Relaxed crystal structures

MnIn2O4 (Imma), relaxed in r2SCAN+U:
{"group": "Imma", "cell": {"a": 6.467, "b": 6.284, "c": 9.031}, "sites": [["In", "4e", 0, 0.25, 0.1163], ["Mn", "4b", 0, 0, 0.5], ["In", "4d", 0.25, 0.25, 0.75], ["O", "8h", 0, 0.9843, 0.2554], ["O", "8i", 0.2665, 0.25, 0.9887]]}

MnInO(BO3) (Pnma), relaxed in r2SCAN+U:
{"group": "Pnma", "cell": {"a": 9.81, "b": 3.35, "c": 9.6}, "sites": [["In", "4c", 0.1208, 0.25, 0.5737], ["Mn", "4c", 0.0895, 0.25, 0.1801], ["B", "4c", 0.1733, 0.25, 0.8729], ["O", "4c", 0.0353, 0.25, 0.8665], ["O", "4c", 0.2519, 0.25, 0.7525], ["O", "4c", 0.2373, 0.25, 0.0037], ["O", "4c", 0.0078, 0.25, 0.3817]]}

Mn2InTaO6 (R3), relaxed in r2SCAN+U:
{"group": "R3", "cell": {"a": 5.389, "c": 14.215}, "sites": [["Ta", "3a", 0, 0, 0], ["In", "3a", 0, 0, 0.503], ["Mn", "3a", 0, 0, 0.2817], ["Mn", "3a", 0, 0, 0.7852], ["O", "9b", 0.0393, 0.3332, 0.0669], ["O", "9b", 0.629, 0.9461, 0.572]]}

Mn2InTaO6 (R3), relaxed in r2SCANh:
{"group": "R3", "cell": {"a": 5.359, "c": 14.183}, "sites": [["Ta", "3a", 0, 0, 0], ["In", "3a", 0, 0, 0.5031], ["Mn", "3a", 0, 0, 0.283], ["Mn", "3a", 0, 0, 0.7865], ["O", "9b", 0.0377, 0.3338, 0.0666], ["O", "9b", 0.6284, 0.9477, 0.5717]]}

Mn2InTaO6 (R3), relaxed in r2SCAN+U:
{"group": "R3", "cell": {"a": 5.384, "c": 14.384}, "sites": [["Mn", "3a", 0, 0, 0.362], ["Mn", "3a", 0, 0, 0.6427], ["Ta", "3a", 0, 0, 0.15], ["In", "3a", 0, 0, 0.8611], ["O", "9b", 0.2834, -0.0068, 0.247], ["O", "9b", 0.669, 0.9636, 0.754]]}

Mn2InSbO6 (R3), relaxed in r2SCAN+U:
{"group": "R3", "cell": {"a": 5.396, "c": 14.375}, "sites": [["Mn", "3a", 0, 0, 0.364], ["Mn", "3a", 0, 0, 0.6393], ["Sb", "3a", 0, 0, 0.1517], ["In", "3a", 0, 0, 0.8536], ["O", "9b", 0.2845, 0.9937, 0.2427], ["O", "9b", 0.6698, 0.9645, 0.7502]]}

SrLaMnTaO6 (P21), relaxed in r2SCAN+U:
{"group": "P2_1", "cell": {"a": 5.682, "b": 5.772, "c": 8.098, "beta": 90.05}, "sites": [["Sr", "2a", 0.7413, 0.03, -0.001], ["La", "2a", 0.7571, 0.9498, 0.5008], ["Mn", "2a", 0.7495, 0.4908, 0.7526], ["Ta", "2a", 0.2539, -0.0065, 0.754], ["O", "2a", 0.8264, 0.4707, 0.0137], ["O", "2a", 0.6605, 0.5215, 0.4911], ["O", "2a", 0.4392, 0.2791, 0.7854], ["O", "2a", 0.0516, 0.7189, 0.6941], ["O", "2a", 0.4662, 0.3001, 0.2195], ["O", "2a", 0.0276, 0.6934, 0.3026]]}

Mn2InSbO6 (P1), relaxed in r2SCAN+U:
{"group": "P1", "cell": {"a": 6.262, "b": 6.313, "c": 6.315, "alpha": 90.81, "beta": 90.71, "gamma": 90.52}, "sites": [["Mn", "1a", 0, 0, 0], ["Mn", "1a", 0.1186, 0.4948, 0.0892], ["Mn", "1a", 0.3059, 0.7979, 0.6191], ["Mn", "1a", 0.6156, 0.3063, 0.8034], ["In", "1a", 0.499, 0.1832, 0.3005], ["In", "1a", 0.8117, 0.6903, 0.4857], ["Sb", "1a", 0.0604, 0.2466, 0.551], ["Sb", "1a", 0.5583, 0.7456, 0.0484], ["O", "1a", 0.125, 0.5467, 0.4849], ["O", "1a", 0.143, 0.1809, 0.2515], ["O", "1a", 0.2603, 0.7916, 0.9608], ["O", "1a", 0.3625, 0.1737, 0.6175], ["O", "1a", 0.469, 0.4479, 0.0943], ["O", "1a", 0.5164, 0.8345, 0.3542], ["O", "1a", 0.6088, 0.6551, 0.7514], ["O", "1a", 0.645, 0.0476, 0.0161], ["O", "1a", 0.7585, 0.3285, 0.4722], ["O", "1a", 0.8584, 0.7014, 0.1435], ["O", "1a", 0.9791, 0.3094, 0.8459], ["O", "1a", 0.9866, 0.9488, 0.6183]]}

Mn2ScTaO6 (R3), relaxed in r2SCAN+U:
{"group": "R3", "cell": {"a": 5.325, "c": 14.352}, "sites": [["Mn", "3a", 0, 0, 0], ["Mn", "3a", 0, 0, 0.2788], ["Sc", "3a", 0, 0, 0.494], ["Ta", "3a", 0, 0, 0.7898], ["O", "9b", 0.0069, 0.6333, 0.0599], ["O", "9b", 0.0435, 0.3709, 0.5506]]}

Mn2ScTaO6 (P1), relaxed in r2SCAN+U:
{"group": "P1", "cell": {"a": 6.173, "b": 6.269, "c": 6.29, "alpha": 91.4, "beta": 91.46, "gamma": 90.72}, "sites": [["Mn", "1a", 0, 0, 0], ["Mn", "1a", 0.1207, 0.4953, 0.0881], ["Mn", "1a", 0.3068, 0.8052, 0.599], ["Mn", "1a", 0.6226, 0.3074, 0.7973], ["Sc", "1a", 0.5004, 0.1831, 0.2911], ["Sc", "1a", 0.81, 0.6844, 0.4677], ["Ta", "1a", 0.0625, 0.2461, 0.5433], ["Ta", "1a", 0.5575, 0.7472, 0.0316], ["O", "1a", 0.1223, 0.5493, 0.4811], ["O", "1a", 0.1564, 0.1814, 0.2421], ["O", "1a", 0.259, 0.7981, 0.9407], ["O", "1a", 0.3677, 0.1792, 0.6077], ["O", "1a", 0.4734, 0.4516, 0.0972], ["O", "1a", 0.5198, 0.843, 0.3421], ["O", "1a", 0.6247, 0.6583, 0.7411], ["O", "1a", 0.6464, 0.0529, 0.012], ["O", "1a", 0.7573, 0.3326, 0.4525], ["O", "1a", 0.8619, 0.7001, 0.1399], ["O", "1a", 0.9858, 0.3059, 0.8386], ["O", "1a", 0.9732, 0.9479, 0.581]]}
